Relaxed crystal structures

PtZrSe4 (R-3m), relaxed in r2SCAN+rVV10:
{"group": "R-3m", "cell": {"a": 3.737, "c": 36.197}, "sites": [["Zr", "3a", 0, 0, 0], ["Pt", "3b", 0, 0, 0.5], ["Se", "6c", 0, 0, 0.3773], ["Se", "6c", 0, 0, 0.1308]]}

Zr2CSe2 (P-3m1), relaxed in r2SCAN+rVV10:
{"group": "P-3m1", "cell": {"a": 3.504, "c": 9.298}, "sites": [["C", "1a", 0, 0, 0], ["Zr", "2d", "1/3", "2/3", 0.1413], ["Se", "2d", "1/3", "2/3", 0.6723]]}

Pt2ZrSe6 (P-3m1), relaxed in r2SCAN+rVV10:
{"group": "P-3m1", "cell": {"a": 3.721, "c": 17.823}, "sites": [["Zr", "1a", 0, 0, 0], ["Pt", "2d", "1/3", "2/3", 0.3397], ["Se", "2d", "1/3", "2/3", 0.0897], ["Se", "2c", 0, 0, 0.2664], ["Se", "2d", "1/3", "2/3", 0.5871]]}

PtZrSe4 (P-3m1), relaxed in r2SCAN+rVV10:
{"group": "P-3m1", "cell": {"a": 3.737, "c": 23.981}, "sites": [["Zr", "2c", 0, 0, 0.1297], ["Pt", "2d", "1/3", "2/3", 0.3814], ["Se", "2d", "1/3", "2/3", 0.1961], ["Se", "2d", "1/3", "2/3", 0.9366], ["Se", "2c", 0, 0, 0.3272], ["Se", "2d", "1/3", "2/3", 0.5646]]}

Pt2ZrSe6 (P-3m1), relaxed in r2SCAN+rVV10:
{"group": "P-3m1", "cell": {"a": 3.738, "c": 16.848}, "sites": [["Zr", "1a", 0, 0, 0], ["Pt", "2c", 0, 0, 0.3452], ["Se", "2d", "1/3", "2/3", 0.0947], ["Se", "2d", "1/3", "2/3", 0.4216], ["Se", "2d", "1/3", "2/3", 0.732]]}
